Relaxed structures from a DFT study of the gas-phase addition WOF4 + HI → W(OH)F4I

They can include metastable forms and fragments. Learned potentials proposed many of the starting structures.

A free molecule (4 F, 1 H, 1 I, 1 O and 1 W atoms, singlet), relaxed in ωB97X-D3(BJ):
8
pbc="F F F"
W -0.149 0.089 0.298
F -0.926 -0.561 1.84
F -1.84 0.181 -0.434
F -0.4 1.845 0.843
F 1.456 0.141 1.209
I 0.153 -2.46 -0.364
O 0.646 0.521 -1.284
H 1.059 0.244 -2.107
